Relaxed structures: Pm-3m YAg(100) on P4/mmm CoPt(100)

3 cells of YAg(100) on 4 of CoPt(100), with [010] along [001]; the film is strained by +2.8% and −1.3% in the plane and −0.8% along its normal. The learned potential PET-MAD placed the film on the substrate, for up to three pairs of terminations. DFT then relaxed up to 6 Å on each side of the interface, with the rest of the substrate held and the rest of the film rigid, and the same atoms of each slab alone.

The interface (12 Ag, 20 Co, 20 Pt and 12 Y atoms), relaxed in r2SCAN+rVV10:
64
Lattice="0 3.7112 0 -10.6875 0 0 0 0 40.32" pbc="T T F"
Co -8.016 0 7.002
Co -5.344 0 7.002
Co -2.672 0 7.002
Co 0 0 7.002
Pt -9.352 1.856 8.338
Pt -6.68 1.856 8.338
Pt -4.008 1.856 8.338
Pt -1.336 1.856 8.338
Co -8.016 0 9.674
Co -5.344 0 9.674
Co -2.672 0 9.674
Co 0 0 9.674
Pt -9.352 1.856 11.01
Pt -6.68 1.856 11.01
Pt -4.008 1.856 11.01
Pt -1.336 1.856 11.01
Co -8.016 0 12.346
Co -5.344 0 12.346
Co -2.672 0 12.346
Co 0 0 12.346
Pt -9.352 1.856 13.682
Pt -6.68 1.856 13.682
Pt -4.008 1.856 13.682
Pt -1.336 1.856 13.682
Co -10.658 3.71 15.029
Co -8.016 3.71 15.023
Co -5.374 3.71 15.023
Co -2.67 3.71 14.982
Pt -4.018 1.854 16.299
Pt -1.323 1.854 16.312
Pt -9.339 1.854 16.412
Pt -6.692 1.854 16.406
Co -2.68 3.708 17.585
Co -10.678 3.709 17.68
Co -8.017 3.709 17.736
Co -5.375 3.708 17.671
Pt -3.974 1.851 18.952
Pt -1.405 1.852 18.978
Pt -9.421 1.852 19.182
Pt -6.627 1.852 19.178
Y -7.998 3.707 20.82
Y -4.573 3.706 20.843
Y -0.709 3.707 20.842
Ag -9.72 1.848 22.745
Ag -6.26 1.848 22.739
Ag -2.636 1.848 22.654
Y -4.415 3.703 24.416
Y -0.871 3.703 24.42
Y -7.986 3.703 24.463
Ag -9.768 1.847 26.231
Ag -6.205 1.847 26.231
Ag -2.643 1.847 26.231
Y -7.987 3.703 28.022
Y -4.424 3.703 28.022
Y -0.862 3.703 28.022
Ag -9.765 1.851 29.792
Ag -6.203 1.851 29.792
Ag -2.64 1.851 29.792
Y -7.987 3.7 31.603
Y -4.425 3.7 31.603
Y -0.862 3.7 31.603
Ag -9.767 1.849 33.289
Ag -6.204 1.849 33.289
Ag -2.642 1.849 33.289

The strained slab of Pm-3m YAg(100) alone (12 Ag and 12 Y atoms), relaxed in r2SCAN+rVV10:
24
Lattice="0 3.7112 0 -10.6875 0 0 0 0 25.6" pbc="T T F"
Y -7.981 3.71 6.635
Y -4.418 3.71 6.635
Y -0.856 3.71 6.635
Ag -9.765 1.854 8.267
Ag -6.202 1.854 8.267
Ag -2.64 1.854 8.267
Y -7.986 3.707 10.125
Y -4.424 3.707 10.125
Y -0.861 3.707 10.125
Ag -9.768 1.85 11.907
Ag -6.205 1.85 11.907
Ag -2.643 1.85 11.907
Y -7.986 3.705 13.698
Y -4.424 3.705 13.698
Y -0.861 3.705 13.698
Ag -9.765 1.853 15.468
Ag -6.202 1.853 15.468
Ag -2.64 1.853 15.468
Y -7.987 3.703 17.279
Y -4.424 3.703 17.279
Y -0.862 3.703 17.279
Ag -9.766 1.852 18.965
Ag -6.204 1.852 18.965
Ag -2.641 1.852 18.965

The interface (12 Ag, 20 Co, 20 Pt and 12 Y atoms), relaxed in r2SCAN+rVV10:
64
Lattice="0 3.7112 0 -10.6875 0 0 0 0 40.32" pbc="T T F"
Pt -9.352 1.856 7.106
Pt -6.68 1.856 7.106
Pt -4.008 1.856 7.106
Pt -1.336 1.856 7.106
Co -8.016 0 8.442
Co -5.344 0 8.442
Co -2.672 0 8.442
Co 0 0 8.442
Pt -9.352 1.856 9.778
Pt -6.68 1.856 9.778
Pt -4.008 1.856 9.778
Pt -1.336 1.856 9.778
Co -8.016 0 11.114
Co -5.344 0 11.114
Co -2.672 0 11.114
Co 0 0 11.114
Pt -9.352 1.856 12.45
Pt -6.68 1.856 12.45
Pt -4.008 1.856 12.45
Pt -1.336 1.856 12.45
Co -8.016 0 13.786
Co -5.344 0 13.786
Co -2.672 0 13.786
Co 0 0 13.786
Pt -9.35 1.855 15.108
Pt -6.668 1.855 15.12
Pt -1.346 1.855 15.117
Pt -4.007 1.855 15.154
Co -7.986 3.71 16.362
Co -0.031 3.71 16.36
Co -5.317 3.71 16.464
Co -2.701 3.71 16.458
Pt -9.354 1.854 17.789
Pt -6.665 1.854 17.823
Pt -1.348 1.854 17.821
Pt -4.01 1.854 17.941
Co -10.634 3.71 18.868
Co -8.073 3.71 18.87
Co -2.548 3.71 19.123
Co -5.502 3.71 19.161
Y -7.498 1.854 20.78
Y -0.487 1.854 20.779
Y -4.002 1.854 20.85
Ag -9.34 3.709 22.61
Ag -5.791 3.709 22.613
Ag -2.2 3.709 22.615
Y -7.563 1.853 24.352
Y -3.997 1.853 24.367
Y -0.43 1.853 24.351
Ag -9.34 3.709 26.156
Ag -5.778 3.709 26.156
Ag -2.215 3.709 26.156
Y -7.559 1.853 27.947
Y -3.997 1.853 27.947
Y -0.434 1.853 27.947
Ag -9.338 0.002 29.716
Ag -5.775 0.002 29.716
Ag -2.212 0.002 29.716
Y -7.559 1.851 31.527
Y -3.997 1.851 31.527
Y -0.434 1.851 31.527
Ag -9.339 0 33.214
Ag -5.776 0 33.214
Ag -2.214 0 33.214
